Relaxed surfaces of C5Ta6B4 (C2/m)

Miller indices refer to the conventional cell with roughly a = 5.4 Å, b = 3.1 Å, c = 18.4 Å, beta = 97.4°. A slab's termination, or an adsorbate's site, needn't be the most stable one. Unless it was free, the lattice is the bulk crystal's, which may come from another functional.

A (001) slab (4 B, 5 C and 6 Ta atoms), relaxed in r2SCAN:
15
Lattice="3.1037 0 0 -1.544 2.6924 0 0 0 31.5365" pbc="T T F"
B 0.01 1.792 7.548
B -1.538 2.689 7.594
Ta 1.56 0.895 9.234
C 0.008 1.793 10.483
Ta -1.542 2.691 11.799
C 0.006 1.795 13.169
Ta 1.555 0.897 14.482
C 0 0 15.768
Ta 0.005 1.795 17.054
C 1.554 0.898 18.368
Ta 3.102 0.001 19.737
C 1.551 0.899 21.053
Ta 0 1.798 22.302
B 3.098 0.003 23.942
B 1.549 0.9 23.989
